Relaxed crystal structures

Zr3CBi (Cmcm), relaxed in PBEsol:
{"group": "Cmcm", "cell": {"a": 3.535, "b": 11.93, "c": 8.995}, "sites": [["Zr", "4c", 0, 0.0437, 0.25], ["Zr", "8f", 0, 0.38, 0.0451], ["C", "4a", 0, 0, 0], ["Bi", "4c", 0, 0.7468, 0.25]]}

AuTl3Bi (P42/mnm), relaxed in r2SCAN:
{"group": "P4_2/mnm", "cell": {"a": 11.293, "c": 4.585}, "sites": [["Au", "4f", 0.0861, 0.0861, 0], ["Tl", "4f", 0.3832, 0.3832, 0], ["Tl", "8i", 0.0023, 0.3384, 0], ["Bi", "4g", 0.3046, 0.6954, 0]]}

AuTl3Bi (C2/m), relaxed in r2SCAN:
{"group": "C2/m", "cell": {"a": 10.083, "b": 9.422, "c": 6.123, "beta": 84.93}, "sites": [["Au", "4g", 0, 0.2398, 0], ["Bi", "4i", 0.0789, 0, 0.2692], ["Tl", "4i", 0.4175, 0, 0.2625], ["Tl", "8j", 0.2381, 0.3265, 0.2602]]}

Pd3AgBi (P21/m), relaxed in r2SCAN:
{"group": "P2_1/m", "cell": {"a": 5.114, "b": 4.671, "c": 7.645, "beta": 108.5}, "sites": [["Pd", "2e", 0.0346, 0.25, 0.3974], ["Pd", "2e", 0.4283, 0.25, 0.2004], ["Pd", "2e", 0.8364, 0.25, 0.9951], ["Ag", "2e", 0.6321, 0.25, 0.5873], ["Bi", "2e", 0.2312, 0.25, 0.8016]]}

CsPb3Bi (I4mm), relaxed in r2SCAN:
{"group": "I4mm", "cell": {"a": 5.448, "c": 13.485}, "sites": [["Cs", "2a", 0, 0, 0], ["Pb", "2a", 0, 0, 0.3721], ["Pb", "4b", 0, 0.5, 0.2455], ["Bi", "2a", 0, 0, 0.615]]}
